Relaxed structures: Pmmn CuTe(001) on I41/amd Mo2N(100)

8 cells of CuTe(001) on 3 of Mo2N(100), with [010] along [001]; the film is strained by −0.1% and −0.7% in the plane and +0.2% along its normal. The learned potential PET-MAD placed the film on the substrate, for up to three pairs of terminations. DFT then relaxed up to 6 Å on each side of the interface, with the rest of the substrate held and the rest of the film rigid, and the same atoms of each slab alone.

The strained slab of Pmmn CuTe(001) alone (32 Cu and 32 Te atoms), relaxed in r2SCAN+rVV10:
64
Lattice="0 7.9133 0 -12.7657 0 0 0 0 24" pbc="T T F"
Te -11.483 2.964 6.61
Te -8.294 2.964 6.609
Te -5.102 2.964 6.61
Te -1.908 2.964 6.612
Te -11.484 6.921 6.609
Te -8.293 6.921 6.609
Te -5.102 6.921 6.61
Te -1.909 6.921 6.612
Cu -11.484 0.986 8.264
Cu -8.292 0.986 8.263
Cu -5.105 0.986 8.264
Cu -1.907 0.986 8.266
Cu -11.482 4.942 8.264
Cu -8.295 4.943 8.263
Cu -5.102 4.942 8.264
Cu -1.909 4.943 8.266
Cu -9.888 2.964 8.774
Cu -6.701 2.965 8.772
Cu -3.506 2.964 8.77
Cu -0.311 2.965 8.774
Cu -9.891 6.922 8.771
Cu -6.697 6.921 8.772
Cu -3.509 6.921 8.771
Cu -0.311 6.921 8.773
Te -9.889 0.986 10.421
Te -6.699 0.986 10.421
Te -3.507 0.987 10.419
Te -0.314 0.986 10.422
Te -9.889 4.944 10.422
Te -6.699 4.943 10.42
Te -3.506 4.943 10.419
Te -0.314 4.943 10.422
Te -11.489 2.97 13.54
Te -8.297 2.97 13.54
Te -5.106 2.97 13.54
Te -1.914 2.97 13.54
Te -11.489 6.927 13.54
Te -8.297 6.927 13.54
Te -5.106 6.927 13.54
Te -1.914 6.927 13.54
Cu -11.477 0.992 15.201
Cu -8.286 0.992 15.201
Cu -5.094 0.992 15.201
Cu -1.903 0.992 15.201
Cu -11.477 4.948 15.201
Cu -8.286 4.948 15.201
Cu -5.094 4.948 15.201
Cu -1.903 4.948 15.201
Cu -9.887 2.963 15.719
Cu -6.696 2.963 15.719
Cu -3.504 2.963 15.719
Cu -0.313 2.963 15.719
Cu -9.887 6.919 15.719
Cu -6.696 6.919 15.719
Cu -3.504 6.919 15.719
Cu -0.313 6.919 15.719
Te -9.892 0.984 17.389
Te -6.7 0.984 17.389
Te -3.509 0.984 17.389
Te -0.318 0.984 17.389
Te -9.892 4.941 17.389
Te -6.7 4.941 17.389
Te -3.509 4.941 17.389
Te -0.318 4.941 17.389
